Relaxed surfaces of Y2Si2O7 (P21/m)

Miller indices refer to the conventional cell with roughly a = 5.0 Å, b = 8.1 Å, c = 7.3 Å, beta = 108.6°. A slab's termination, or an adsorbate's site, needn't be the most stable one. Unless it was free, the lattice is the bulk crystal's, which may come from another functional.

A (120) slab (56 O, 16 Si and 16 Y atoms), relaxed in r2SCAN+rVV10:
88
Lattice="7.3186 0 0 3.2568 12.4485 0 0 0 28.6294" pbc="T T F"
O 6.375 4.694 7.874
O 9.799 10.536 7.912
O 7.738 7.161 8.034
Si 6.942 5.963 8.702
Y 8.312 9.101 8.845
O 7.095 0.724 9.036
Y 6.922 2.945 8.978
Si 10.166 11.529 9.111
O 6.345 9.479 9.495
O 1.776 2.815 9.686
O 7.944 5.027 9.741
O 3.31 5.159 9.744
O 4.383 11.238 9.752
O 5.969 6.443 9.941
Si 2.059 4.346 10.232
O 9.058 11.069 10.214
Y 2.075 0.761 10.549
Y 4.015 6.995 10.637
O 9.057 7.954 10.633
Si 5.393 10.173 10.558
O 5.989 3.299 10.947
O 4.184 1.263 10.956
O 6.195 11.296 11.43
O 4.531 9.132 11.453
Si 5.057 2.307 11.816
O 1.779 4.452 11.832
Y 6.873 5.303 11.833
Y 8.275 11.595 12.102
Si 8.751 8.062 12.222
O 4.811 5.873 12.421
O 1.427 1.498 12.518
O 6.081 1.281 12.672
O 7.511 7.234 12.837
O 2.863 7.413 12.797
O 8.795 9.543 12.874
O 3.342 11.626 12.898
O 4.239 2.934 13.054
Si 0.227 0.723 13.273
Si 3.924 6.438 13.643
Y 3.769 9.581 13.622
Y 2.169 3.395 13.699
O 7.187 4.11 13.795
O 7.476 12.309 14.149
O 5.864 10.089 14.154
O 3.099 5.352 14.48
O 4.712 7.572 14.475
O 7.45 1.103 14.834
Y 5.149 1.817 14.931
Y 6.807 8.08 15.007
Si 6.652 11.223 14.987
Si 7.091 4.49 15.357
O 3.079 2.278 15.575
O 7.234 6.035 15.731
O 9.099 8.118 15.755
O 7.712 10.248 15.832
O 3.064 10.427 15.793
O 1.238 3.932 15.957
O 5.891 3.714 16.111
O 5.764 11.788 16.208
Si 9.143 9.599 16.408
Y 2.3 6.066 16.527
O 5.539 0.76 16.798
Si 2.262 2.906 16.813
Y 3.702 12.359 16.796
O 4.381 6.365 17.199
O 6.044 8.529 17.176
O 1.33 1.913 17.682
O 3.134 3.949 17.673
O 8.837 9.707 17.996
Y 6.56 10.666 17.993
Y 5.244 4.451 18.081
Si 5.182 7.489 18.071
Si 5.26 0.866 18.398
O 8.836 6.592 18.415
O 4.607 11.218 18.688
O 4.008 0.053 18.885
O 6.693 0.186 18.888
O 5.543 2.398 18.944
O 6.192 6.423 18.877
O 4.23 8.182 19.135
Si 7.728 6.132 19.518
O 7.542 4.489 19.594
Y 7.715 2.268 19.651
Y 2.263 8.56 19.784
Si 3.633 11.698 19.927
O 2.838 10.5 20.595
O 8.095 7.125 20.717
O 0.944 0.518 20.755

A (011) slab (28 O, 8 Si and 8 Y atoms), relaxed in r2SCAN+rVV10:
44
Lattice="5.0171 0 0 -2.3754 10.6211 0 0 0 25.9517" pbc="T T F"
O 3.647 2.487 7.815
O 0.71 0.627 8.081
O 2.691 8.235 8.315
Si 4.394 1.295 8.593
Y -0.768 9.6 9.097
Y 3.338 4.015 9.276
O 3.444 0.221 9.392
Si 2.097 7.514 9.593
O 2.705 6.021 9.857
O 0.519 7.685 9.905
O -0.261 2.213 10.018
O 0.051 4.622 10.595
O 2.18 2.966 10.788
O 2.95 8.308 10.845
Si 0.608 3.16 11.057
O -0.981 10.539 11.286
Y 3.351 1.083 11.587
Y -0.599 6.566 11.552
Si -1.795 9.387 12.083
O 0.005 2.652 12.441
O 1.836 9.9 12.724
O 1.186 6.674 12.884
O -0.92 8.459 13.068
O 3.448 5.233 13.227
O 2.637 1.859 13.51
Si 2.062 5.746 13.869
Y -0.71 3.428 14.365
Y 0.866 8.566 14.4
O 1.248 4.593 14.666
Si 2.034 1.351 14.894
O 2.333 6.825 15.107
O 0.462 1.546 15.164
O 0.215 10.51 15.357
O 2.903 2.299 15.934
O -0.253 7.448 16.046
O 2.578 9.112 16.095
Si 3.186 7.618 16.359
O -0.803 4.291 16.559
Y 4.321 0.497 16.676
Y 1.034 5.533 16.855
Si 3.265 3.217 17.358
O 2.593 6.898 17.637
O 1.932 3.885 17.871
O 4.012 2.024 18.137

A (001) slab (28 O, 8 Si and 8 Y atoms), relaxed in r2SCAN+rVV10:
44
Lattice="5.0171 0 0 0 8.0553 0 0 0 28.6891" pbc="T T F"
O 0.062 4.654 7.794
O 0.062 7.429 7.794
Si 4.47 6.042 8.309
O 2.875 6.042 8.674
Y 1.628 4.176 9.238
Y 1.628 7.907 9.238
O 0.8 2.014 9.557
O 0.291 6.042 9.834
O 3.552 0.648 10.228
O 3.552 3.38 10.228
Si 4.403 2.014 10.346
Si 0.573 6.042 11.459
O 1.422 4.667 11.564
O 1.422 7.416 11.564
O 4.695 2.014 12.004
O 4.207 6.042 12.272
Y 3.292 0.081 12.603
Y 3.292 3.946 12.603
O 2.141 2.014 13.072
Si 0.576 2.014 13.425
O 5.008 0.678 14.108
O 5.008 3.35 14.108
O 2.651 4.706 14.581
O 2.651 7.377 14.581
Si 2.065 6.042 15.264
O 0.501 6.042 15.617
Y 4.367 4.109 16.086
Y 4.367 7.974 16.086
O 3.452 2.014 16.417
O 2.963 6.042 16.685
O 1.22 0.639 17.125
O 1.22 3.388 17.125
Si 2.069 2.014 17.23
Si 3.256 6.042 18.343
O 4.107 4.676 18.461
O 4.107 7.407 18.461
O 2.351 2.014 18.855
O 1.842 6.042 19.133
Y 1.014 0.148 19.452
Y 1.014 3.879 19.452
O 4.784 2.014 20.015
Si 3.189 2.014 20.38
O 2.579 0.626 20.895
O 2.579 3.401 20.895

A (12-1) slab (56 O, 16 Si and 16 Y atoms), relaxed in r2SCAN+rVV10 with the first 40 atoms held:
88
Lattice="7.4093 0 0 -3.5775 12.3602 0 0 0 28.0032" pbc="T T F"
O 0.931 2.238 11.679
O 4.607 2.239 11.678
O -0.842 8.033 12.01
Si 0.801 7.772 12.234
Si 4.931 7.773 12.233
O -2.459 11.941 12.153
O 0.814 11.922 12.218
Y 4.636 4.449 12.347
Y 2.847 10.715 12.448
Y -0.804 10.45 12.501
Y 0.985 4.356 12.601
Si 0.689 1.032 12.715
Si 4.819 1.033 12.714
O 1.229 9.243 12.73
O 4.502 9.224 12.795
O 6.463 0.772 12.938
O 1.014 6.566 13.27
O 4.69 6.567 13.27
O -1.119 3.881 13.769
O 3.018 3.948 13.76
O 4.391 1.302 14.244
O 1.119 1.369 14.235
O -0.858 11.043 14.734
O 2.818 11.044 14.733
O 0.946 4.477 15.065
O -0.67 8.386 15.208
Si -0.689 4.218 15.288
Si 2.59 4.217 15.289
O 2.603 8.367 15.273
Y 6.425 0.894 15.402
Y 4.636 7.16 15.502
Y 0.985 6.895 15.556
Y 2.773 0.801 15.656
O 3.018 5.688 15.785
Si -1.099 9.837 15.77
Si 3.03 9.838 15.769
O -1.119 5.669 15.85
O -2.735 9.577 15.993
O 2.803 3.011 16.325
O 6.479 3.012 16.324
O 2.809 9.867 8.001
O -0.754 9.718 8.07
O 2.789 5.886 8.737
O -0.833 5.931 8.844
O -2.633 11.574 8.818
Si -1.067 11 9.006
Si 3.207 11.024 9.04
O 3.151 0.172 9.086
O 2.58 3.036 9.118
O -0.636 3.057 9.145
O 6.198 0.21 9.255
Y 2.855 8.031 9.3
Y 0.968 1.526 9.496
Y 4.642 1.779 9.47
Y -0.812 8.026 9.543
Si -1.09 4.576 9.641
Si 3.02 4.57 9.595
O 4.67 4.231 9.769
O 3.087 10.148 10.412
O -0.952 10.204 10.42
O 1.181 7.622 10.64
O 4.546 7.533 10.653
O 2.623 4.749 11.171
O -0.723 4.772 11.224
O 0.723 0.477 16.779
O 4.787 0.501 16.832
O -0.714 10.077 17.35
O 2.651 9.988 17.363
O 4.784 7.406 17.583
O 0.745 7.462 17.591
O 2.74 1.019 18.234
Si 1.09 0.674 18.362
Si 4.389 0.68 18.408
Y 2.767 3.471 18.533
Y -0.968 3.724 18.507
Y -2.766 9.584 18.46
O 1.211 5.04 18.748
Y 0.977 9.579 18.704
O 0.636 2.193 18.858
O 4.829 2.214 18.885
O 4.258 5.078 18.917
Si 0.624 6.586 18.963
Si 4.899 6.61 18.997
O -0.945 6.036 19.185
O -2.744 11.679 19.159
O 1.043 11.724 19.267
O 4.586 7.892 19.933
O 1.023 7.743 20.002

A (11-1) slab (42 O, 12 Si and 12 Y atoms), relaxed in r2SCAN+rVV10:
66
Lattice="7.4093 0 0 -1.7888 9.3199 0 0 0 27.5402" pbc="T T F"
O 0.909 1.961 7.386
O 3.905 2.418 7.851
Y 2.031 3.645 8.066
Si 0.573 1.369 8.798
O -0.017 4.479 8.801
Si 4.632 1.521 8.92
O 2.533 9.224 8.907
O 6.34 1.374 9.135
O -0.831 9.143 9.064
O 3.053 4.96 9.369
Y 4.575 8.252 9.749
O 6.084 6.691 9.916
O 1.278 2.264 10.006
Y 0.93 8.2 10.027
Si -0.479 5.31 10.077
O 4.38 2.111 10.418
O 0.93 6.032 10.614
Si 2.553 5.67 10.7
O 2.988 7.222 10.711
O 6.427 4.516 11.433
Y 6.383 2.29 11.479
O 4.664 9.303 11.71
Y 2.764 2.441 11.788
O 2.752 0.073 11.869
O 2.773 4.736 11.998
O 0.717 2.207 12.941
O 4.815 2.305 13.065
O 4.393 6.97 13.134
Si 4.826 8.523 13.118
O 1.189 7.042 13.236
Si 0.711 8.574 13.24
O -0.935 8.349 13.358
Y -0.984 5.837 13.46
Y 2.773 5.731 14.08
O 2.724 3.218 14.183
Si 1.078 2.993 14.3
O 0.6 4.525 14.304
Si 4.372 3.044 14.423
O 4.805 4.598 14.406
O 4.383 9.263 14.475
O 2.861 0.04 14.599
O -0.984 6.831 15.543
O 0.826 2.174 15.672
O 4.534 2.264 15.83
Y -0.975 9.126 15.752
O 2.771 7.051 16.108
Y 2.815 9.277 16.061
O 6.21 4.345 16.83
Si -0.764 5.898 16.841
O 0.859 5.535 16.926
O 6.607 0.136 17.122
Y 0.859 3.367 17.513
Si 2.268 6.257 17.464
O 0.511 9.304 17.534
O 3.114 4.876 17.624
Y 4.623 3.316 17.791
O -1.264 6.607 18.171
O 4.647 0.874 18.405
O 2.619 2.424 18.476
Si 6.354 0.726 18.62
O 6.665 2.343 18.633
Si 3.004 0.879 18.742
O 1.806 7.088 18.739
Y -0.243 7.922 19.474
O 5.293 9.149 19.689
O 2.669 0.286 20.154

A (11-1) slab (70 O, 20 Si and 20 Y atoms), relaxed in r2SCAN+rVV10:
110
Lattice="7.4093 0 0 -1.7888 9.3199 0 0 0 35.643" pbc="T T F"
O 0.877 1.97 7.389
O 3.893 2.433 7.889
Y 2.026 3.61 8.126
Si 0.551 1.346 8.791
O 2.516 9.248 8.925
Si 4.633 1.541 8.958
O -0.107 4.325 8.971
O -0.88 9.103 8.992
O 6.331 1.371 9.159
O 3.031 5.154 9.201
Y 4.544 8.231 9.746
O 6.036 6.66 9.93
O 1.317 2.186 10.011
Y 0.886 8.202 9.958
Si -0.515 5.299 10.16
O 4.39 2.156 10.448
O 0.92 6.057 10.542
Si 2.543 5.707 10.609
O 2.961 7.255 10.772
Y 6.404 2.339 11.499
O 6.463 4.585 11.587
O 6.506 0.003 11.692
O 2.696 0.043 11.8
O 2.765 4.682 11.842
Y 2.764 2.377 11.85
O 0.686 2.3 13.042
O 4.829 2.302 13.073
O 4.453 6.966 13.1
Si 4.853 8.526 13.09
O 1.174 7.022 13.197
Si 0.715 8.558 13.188
O -0.921 8.35 13.4
Y -0.938 5.862 13.6
Y 2.823 5.676 13.902
O 2.758 3.214 14.167
Si 1.111 3.047 14.418
Si 4.41 3.039 14.445
O 4.855 4.59 14.423
O 4.392 9.285 14.431
O 2.892 0.104 14.48
O 0.691 4.604 14.498
O -1.013 6.934 15.711
Y -0.992 9.247 15.698
O 0.838 2.24 15.786
O 4.621 2.262 15.837
O 2.753 6.985 15.778
Y 2.788 9.285 15.958
O 2.922 4.613 17.073
O 6.182 4.592 17.132
Si -0.801 6.144 17.087
Si 2.482 6.166 17.132
O 0.685 9.185 17.189
O 4.81 9.263 17.201
O 0.844 5.974 17.402
Y 0.799 3.535 17.732
Y 4.567 3.317 17.911
O 4.522 0.879 18.241
O -1.232 6.909 18.442
Si 2.884 0.686 18.511
O 6.593 2.26 18.511
O 2.893 6.987 18.454
Si 6.168 0.708 18.556
O 2.444 2.239 18.57
Y 0.789 6.887 19.685
O 0.745 4.59 19.806
O 4.529 4.612 19.857
Y 4.569 6.925 19.945
O 0.824 9.187 19.865
O 4.59 9.238 19.932
O 4.675 2.248 21.145
O 0.512 2.262 21.22
Si 0.956 3.813 21.198
Si 4.255 3.805 21.225
O 2.474 6.749 21.163
O -0.815 6.887 21.212
O 2.608 3.638 21.476
Y 2.543 1.177 21.741
Y 6.305 0.99 22.043
O 4.498 7.823 22.243
O 2.404 9.15 22.446
Si 2.862 7.614 22.455
O -0.875 9.206 22.543
O 0.538 4.55 22.57
O 4.68 4.552 22.601
Si -1.275 7.646 22.553
O 2.601 2.17 23.801
Y 2.602 4.475 23.793
O 2.671 6.809 23.843
O -1.14 6.85 23.951
O 6.313 2.268 24.056
Y 6.371 4.514 24.144
O 0.617 8.917 24.87
Si 2.824 1.146 25.034
O 4.446 0.795 25.101
O 0.977 4.696 25.195
Si 5.881 1.553 25.483
O 4.049 4.667 25.632
O 6.739 0.192 25.713
Y 2.691 7.971 25.685
Y -0.966 7.941 25.897
O 2.336 1.698 26.442
O -0.964 5.481 26.484
O 5.474 2.528 26.672
Si 0.734 5.311 26.685
O 1.062 6.924 26.718
O 4.457 7.069 26.651
Si 4.815 5.507 26.852
Y 3.34 3.243 27.517
O 1.473 4.419 27.754
O 4.489 4.883 28.254

A (110) slab (42 O, 12 Si and 12 Y atoms), relaxed in r2SCAN+rVV10:
66
Lattice="7.3186 0 0 1.6284 9.3492 0 0 0 27.2396" pbc="T T F"
O 3.098 4.386 8.212
O 5.505 0.019 8.277
O 7.64 3.921 8.371
O 6.057 6.623 8.368
O 1.952 7.495 8.438
Y 6.846 1.795 8.728
Y 3.784 6.364 8.751
Si 6.268 8.164 8.886
Si 1.853 3.732 8.973
O 1.824 2.105 9.206
O 4.746 8.553 9.253
Si 1.531 8.105 9.838
Y 6.826 5.202 10.113
O 0.09 0.321 10.22
O 5.948 3.096 10.26
O 7.287 7.715 10.324
O 1.716 4.514 10.437
Y 2.295 0.575 10.753
O 4.699 5.889 10.775
O 2.647 7.429 10.844
O 4.405 1.12 11.081
Si 5.159 2.477 11.515
Si 3.898 6.873 11.786
O 4.755 8.188 12.153
O 4.267 3.443 12.406
O 7.205 4.945 12.376
O 1.543 1.926 12.506
Y 2.194 4.115 12.596
Y 6.798 8.907 12.575
O 6.205 1.873 12.67
O 3.123 6.181 13.025
O 1.738 9.124 13.347
Si 0.32 1.381 13.393
Si 6.999 5.559 13.846
O 7.209 7.165 13.893
O 4.195 0.76 14.215
Y 5.125 2.826 14.644
O 1.113 5.067 14.569
O 5.775 5.015 14.734
Y 2.149 7.383 14.664
O 3.051 3.498 14.834
O 7.433 1.996 14.863
O 4.192 8.101 15.087
Si 3.421 0.068 15.453
Si 2.16 4.463 15.724
O 2.914 5.82 16.158
O 6.3 8.861 16.396
O 2.62 1.051 16.464
Y 5.023 6.366 16.486
O 5.603 2.427 16.803
O 1.66 8.574 16.915
O 1.37 3.844 16.98
O 7.228 6.619 17.02
Y 0.492 1.739 17.127
Si 7.416 8.185 17.402
O 5.495 4.835 18.033
O 4.201 7.737 17.987
Si 5.465 3.209 18.266
Si 2.679 8.126 18.354
Y 3.534 0.577 18.489
Y 7.791 5.145 18.512
O 6.995 8.794 18.801
O 1.262 0.318 18.871
O 6.997 3.019 18.868
O 4.22 2.554 19.027
O 1.814 6.921 18.963

A (120) slab (56 O, 16 Si and 16 Y atoms), relaxed in r2SCAN+rVV10 with the first 34 atoms held:
88
Lattice="7.3186 0 0 3.2568 12.4485 0 0 0 28.0496" pbc="T T F"
Y 6.765 2.839 11.703
Si 10.283 11.699 12.02
O 6.318 9.487 12.145
O 3.125 5.181 12.269
O 7.167 0.778 12.523
O 1.78 2.84 12.456
O 7.764 4.966 12.451
O 4.44 11.1 12.528
O 9.079 10.885 12.71
O 5.886 6.579 12.834
Si 1.921 4.368 12.959
Y 2.182 0.779 13.276
Y 3.81 7.09 13.378
Si 5.482 10.096 13.38
O 8.795 7.832 13.502
O 5.949 3.387 13.791
O 4.257 1.233 13.868
O 6.318 11.216 14.181
O 4.627 9.062 14.258
O 1.78 4.616 14.548
Si 5.093 2.352 14.67
Y 6.765 5.359 14.672
Y 8.394 11.669 14.773
Si 8.655 8.081 15.091
O 4.69 5.869 15.216
O 1.497 1.563 15.339
O 6.136 1.348 15.522
O 3.408 11.671 15.526
O 2.811 7.482 15.599
O 8.795 9.608 15.594
O 7.45 7.267 15.781
O 4.257 2.961 15.904
Si 0.292 0.75 16.03
Y 3.81 9.61 16.347
O 0.914 1.647 7.574
O 7.911 8.302 7.621
O 9.304 10.758 7.755
Si 8.488 9.581 8.432
Y 6.692 0.24 8.551
Si 1.247 2.68 8.749
O 1.344 4.334 8.688
Y 8.502 6.556 8.709
O 4.725 0.69 9.108
O 2.785 2.461 9.427
O 3.366 6.442 9.435
O 4.865 8.809 9.405
O 9.496 8.642 9.46
O 7.521 10.079 9.676
O 7.458 2.182 9.841
Si 3.63 7.995 9.933
Si 3.796 1.364 10.202
Y 3.747 4.391 10.292
Y 5.543 10.619 10.367
O 3.203 11.506 10.416
O 5.861 4.915 10.719
O 7.615 6.964 10.703
O 2.919 0.314 11.081
O 4.63 2.468 11.081
O 3.385 8.153 11.535
Si 6.713 5.972 11.596
Y 8.444 8.985 11.558
Y 2.131 3.464 16.492
O 7.19 4.295 16.514
Si 3.863 6.477 16.454
O 5.945 9.981 16.969
O 7.657 12.134 16.969
O 2.96 5.484 17.347
O 4.714 7.533 17.331
O 7.372 0.942 17.633
Y 5.032 1.83 17.683
Y 6.829 8.058 17.758
Si 6.779 11.085 17.848
Si 6.946 4.453 18.117
O 3.117 10.267 18.209
O 3.054 2.37 18.373
O 5.71 3.64 18.645
O 1.079 3.807 18.589
O 7.21 6.007 18.614
O 7.791 9.988 18.623
O 5.85 11.759 18.942
Y 2.073 5.893 19.34
Si 9.328 9.769 19.3
O 9.231 8.115 19.361
Y 3.883 12.209 19.499
Si 2.088 2.868 19.618
O 1.271 1.691 20.295
O 2.664 4.146 20.429
O 9.661 10.801 20.476

A (12-2) slab (56 O, 16 Si and 16 Y atoms), relaxed in r2SCAN+rVV10 with the first 34 atoms held:
88
Lattice="10.3235 0 0 2.8795 10.4957 0 0 0 25.6537" pbc="T T F"
Y 3.013 8.989 10.862
O 9.804 0.863 11.062
O 11.041 9.475 11.234
Si 8.183 0.581 11.399
O 6.326 5.825 11.404
O 1.498 2.294 11.49
O 8.826 3.889 11.582
O 3.997 0.357 11.668
Si 2.14 5.601 11.672
O 2.162 7.203 11.837
O 10.843 5.319 12.01
Y 10.19 7.689 12.21
Y 3.589 2.543 12.295
O 8.1 8.526 12.313
O 5.884 2.997 12.707
O 3.052 4.755 12.686
Si 9.541 4.648 12.814
Si 7.384 9.874 12.84
O 8.162 1.029 12.946
O 3.55 9.767 12.968
O 8.826 5.995 13.341
Y 10.457 1.482 13.358
Y 6.735 6.832 13.444
O 6.082 9.202 13.644
O 4.44 7.318 13.816
O 10.048 3.669 13.986
Si 4.461 8.92 13.981
O 5.22 0.137 14.072
O 2.224 1.732 14.164
O 10.599 8.696 14.25
Si 5.862 3.445 14.254
O 5.884 5.047 14.419
O 4.242 3.162 14.592
Y 3.589 5.533 14.792
O 12.095 6.991 6.878
O 10.954 9.618 7.605
O 3.621 3.703 7.849
Si 11.377 8.064 7.852
O 9.831 7.311 8.105
Y 3.072 5.787 8.188
Y 6.715 0.596 8.428
O 4.45 1.103 8.484
O 6.222 2.935 8.542
Si 4.577 2.756 8.7
O 12.414 7.969 9.141
O 10.456 2.703 9.221
O 4.9 6.068 9.182
O 7.132 7.385 9.182
Si 8.754 7.723 9.26
O 8.65 9.341 9.398
O 1.504 0.278 9.694
Y 6.441 9.953 9.707
Y 10.216 4.712 9.881
O 2.031 5.15 10.098
Si 0.742 1.61 10.219
Si 5.875 6.829 10.172
O 4.427 3.032 10.336
O 7.255 1.401 10.407
O 9.288 6.743 10.436
Y 6.574 3.599 10.737
O 5.24 8.242 10.711
Y 7.472 0.427 14.917
O 11.685 6.279 14.942
O 6.791 2.624 15.247
O 7.637 7.778 15.217
O 9.619 0.994 15.317
Si 2.98 2.416 15.435
Si 11.05 7.693 15.481
O 4.57 9.372 15.556
Y 6.709 9.809 15.773
Y 10.484 4.568 15.947
O 2.218 3.747 15.96
O 8.275 5.18 16.255
O 3.59 1.323 16.432
Si 8.171 6.798 16.394
O 4.511 6.552 16.513
O 9.793 7.137 16.472
O 12.025 8.454 16.471
Si 9.468 1.269 16.954
O 7.823 1.091 17.112
O 9.596 2.923 17.17
Y 7.33 3.43 17.226
O 7.094 7.21 17.549
Y 3.529 8.735 17.466
O 0.101 0.323 17.804
Si 5.548 6.458 17.802
O 5.972 4.904 18.049
O 4.83 7.531 18.775

A (11-1) slab (42 O, 12 Si and 12 Y atoms), relaxed in r2SCAN+rVV10:
66
Lattice="7.4093 0 0 -1.7888 9.3199 0 0 0 27.725" pbc="T T F"
O 2.843 4.003 7.416
O -0.406 4.18 7.756
Y 1.332 5.31 8.105
Si 3.169 3.261 8.785
O 2.874 1.693 8.978
Si 6.415 3.474 9.055
O 4.755 3.404 9.237
O 6.828 1.921 9.27
O 3.859 8.226 9.283
O 1.274 6.565 9.767
O 2.343 4.108 9.931
Y 4.828 0.831 10.047
O -0.928 8.017 10.017
O -0.675 4.394 10.349
Y 1.169 1.075 10.375
Si 4.87 7.933 10.478
Si 0.569 7.647 10.695
O 1.221 9.111 10.737
O 4.776 9.318 11.381
Y 4.703 4.488 11.536
O 4.647 6.721 11.514
Y 0.994 4.76 11.753
O 4.527 2.234 11.898
O 1.027 2.478 12.037
O 0.51 6.982 12.152
O 6.313 4.528 12.985
O 3.038 4.633 12.992
O 1.208 0.141 13.254
O 4.401 0.029 13.415
Si 4.808 1.586 13.356
Si 0.689 1.661 13.396
O 6.457 1.565 13.599
Y 4.679 8.252 13.562
O 0.952 5.397 14.126
Y 0.941 8.03 14.163
Si -0.689 5.301 14.329
O 3.008 6.933 14.31
Si 2.601 5.376 14.369
O -1.208 6.822 14.471
O 4.372 2.329 14.733
O 1.096 2.435 14.74
O 5.11 9.3 15.573
O 6.382 4.485 15.688
O 2.882 4.728 15.827
Y 6.416 2.203 15.972
O 2.763 0.241 16.211
Y 2.707 2.475 16.189
O 0.845 6.964 16.344
O 4.399 7.171 16.987
Si 5.051 8.635 17.03
Si 0.751 8.35 17.247
O 0.675 2.568 17.376
Y 6.24 5.887 17.35
Y 2.581 6.132 17.678
O -0.86 8.265 17.708
O 5.067 2.854 17.794
O 6.136 0.398 17.958
O 1.761 8.056 18.442
O 2.655 3.559 18.488
O 0.581 5.042 18.455
Si 0.995 3.489 18.67
O 4.535 5.27 18.747
Si 4.24 3.702 18.94
Y 6.078 1.652 19.62
O 0.406 2.782 19.969
O 4.566 2.959 20.309

A (11-1) slab (70 O, 20 Si and 20 Y atoms), relaxed in r2SCAN+rVV10:
110
Lattice="7.4093 0 0 -1.7888 9.3199 0 0 0 35.8277" pbc="T T F"
O 2.782 4.083 7.439
O -0.618 4.306 7.832
Y 1.184 5.37 7.971
Si 3.061 3.458 8.875
O 2.833 1.872 9.068
Si 6.24 3.621 9.153
O 1.151 7.041 9.151
O 6.568 2.032 9.267
O 4.597 3.751 9.408
O 3.722 8.216 9.419
O 2.095 4.297 9.917
O -1.062 8.015 9.981
Y 4.696 0.833 10.082
Y 1.001 1.103 10.207
Si 0.517 7.691 10.446
O -0.72 4.439 10.487
Si 4.795 7.978 10.565
O 1.024 9.196 10.744
O 6.559 0.09 11.381
Y 4.728 4.577 11.713
O 4.634 6.813 11.677
O 0.67 6.852 11.821
O 4.577 2.301 11.855
Y 0.949 4.631 11.911
O 1.023 2.366 11.972
O 2.983 4.621 13.079
O 4.414 0.015 13.222
O 6.312 4.543 13.234
O 1.154 0.054 13.3
Si 4.831 1.571 13.266
Si 0.699 1.59 13.35
O 6.469 1.499 13.602
Y 4.674 8.273 13.654
Y 0.996 7.993 13.869
O 0.963 5.556 14.238
O 3.061 6.914 14.41
Si -0.669 5.394 14.55
Si 2.612 5.366 14.481
O -1.116 6.941 14.533
O 4.364 2.326 14.602
O 1.115 2.425 14.654
O 0.947 9.284 15.788
O 4.612 9.29 15.776
Y 6.421 2.306 15.851
O 2.847 4.593 15.872
O 6.49 4.623 15.941
Y 2.783 2.269 16.119
O 1.128 6.946 17.148
Si 4.823 8.485 17.14
O 4.396 6.935 17.187
Si 0.693 8.498 17.16
O 4.809 2.309 17.341
O 0.672 2.197 17.377
O -0.942 8.311 17.47
Y 2.777 5.662 17.945
Y -0.988 5.905 17.883
O 2.731 3.256 18.358
O 2.906 0.05 18.451
O 4.389 9.259 18.487
O 4.802 4.633 18.641
Si 1.095 3.07 18.668
Si 4.376 3.083 18.687
O 0.661 4.621 18.679
Y -0.994 9.299 19.709
O 2.708 6.944 19.886
O 0.841 2.283 20.04
O -1.059 6.975 19.955
Y 2.777 9.261 19.977
O 4.586 2.278 20.051
O 0.674 9.142 21.174
O 4.834 9.242 21.226
O 2.905 4.626 21.294
Si -0.824 6.201 21.347
Si 2.458 6.174 21.278
O 6.137 4.653 21.418
O 0.826 6.011 21.59
Y 0.793 3.575 21.959
O 4.518 0.748 22.226
Y 4.524 3.294 22.174
Si 2.879 0.657 22.477
O 2.424 2.193 22.528
Si 6.156 0.677 22.562
O 6.573 2.233 22.606
O 2.886 7.024 22.593
O -1.194 6.946 22.749
Y 0.84 6.936 23.917
O 0.766 9.201 23.856
O 1.119 4.715 24.007
O 4.621 9.266 23.973
Y 4.47 6.99 24.115
O 4.564 4.754 24.151
O 4.428 2.157 24.447
O 0.764 2.371 25.084
Si 4.403 3.59 25.262
O 2.509 7.128 25.341
Si 1.272 3.877 25.382
Y 2.577 1.145 25.62
Y 6.291 1.414 25.746
O 2.851 3.553 25.847
O -0.306 7.271 25.911
O 5.476 3.351 26.408
O 4.601 7.816 26.419
O 4.419 0.216 26.56
O 0.638 4.526 26.677
Si 2.958 7.946 26.675
O 0.744 0.376 26.76
Si -1.273 8.11 26.952
Y 0.605 6.197 27.856
O 2.407 7.262 27.995
O -0.993 7.485 28.389

A (012) slab (56 O, 16 Si and 16 Y atoms), relaxed in r2SCAN+rVV10:
88
Lattice="5.0171 0 0 -2.3754 17.5349 0 0 0 30.246" pbc="T T F"
O 0.036 5.592 7.732
O 0.669 8.605 8.379
O -1.38 10.494 8.668
Si -0.554 4.554 8.783
Y 1.583 6.715 8.827
O 0.049 3.069 8.887
O 2.875 4.697 9.13
Si -0.65 9.112 9.071
O 3.396 7.89 9.553
O 0.297 5.189 10.173
Y 1.657 3.244 10.334
Y 3.344 11.535 10.492
O -0.263 9.616 10.699
O 2.733 15.879 10.891
O 1.406 7.109 11.326
O 0.831 1.354 11.517
O 3.555 2.853 11.598
Si 0.581 5.775 11.683
O 2.182 10.133 11.673
O 2.712 13.292 11.655
Y 3.325 8.089 11.894
Si 2.116 14.788 11.87
Si 0.607 10.218 11.964
O 0.046 11.754 11.951
Y -0.713 16.838 12.08
Si 4.429 1.663 12.228
O 0.533 14.867 12.211
O 1.423 4.54 12.308
O -0.811 6.064 12.442
O 3.596 0.335 12.648
O 0.014 9.346 13.157
O -2.051 15.148 13.309
Y -0.605 13.263 13.467
Y 3.28 4.296 13.558
O 4.702 2.289 13.761
O 2.666 8.267 14.036
O -0.972 17.159 14.35
O 2.142 2.681 14.743
O -1.561 11.521 14.688
O 1.19 12.999 14.757
Si -1.802 15.839 14.81
Y 3.322 0.733 15.041
Si 0.579 2.839 15.077
O 2.642 5.796 15.063
O -0.001 4.338 15.183
Si 2.063 7.295 15.169
Y -0.681 9.4 15.205
Si 2.068 11.829 15.436
O 0.5 7.453 15.503
O -0.924 14.669 15.489
O 1.827 16.148 15.558
O 1.238 10.51 15.896
O -0.025 1.866 16.21
O 2.956 7.845 16.485
Y -0.638 5.838 16.688
Y 0.872 14.405 16.779
O 2.318 12.521 16.937
O 2.627 0.788 17.089
O -0.954 9.799 17.598
O 3.452 4.069 17.804
O 1.219 5.594 17.938
Si 3.23 8.47 18.018
O -0.267 12.802 18.035
Y 0.979 10.831 18.166
O 0.22 15.915 18.295
Si -0.34 17.451 18.282
Y 4.334 2.045 18.352
Si 3.167 12.881 18.376
O 0.459 0.001 18.573
Si 2.061 4.359 18.563
O -0.913 7.281 18.648
O 2.571 14.377 18.591
O 1.811 8.78 18.729
O 1.235 3.024 18.92
O 2.55 11.79 19.355
O 2.905 0.517 19.547
Y 1.94 16.134 19.754
Y 0.985 6.89 19.912
O 2.345 4.945 20.073
O 4.263 2.244 20.693
O -0.234 5.437 21.116
Si 3.292 1.021 21.175
Y 1.059 3.419 21.419
O 2.593 7.065 21.359
Si 3.196 5.579 21.463
O 1.646 17.175 21.578
O 1.972 1.529 21.867
O 2.605 4.542 22.514
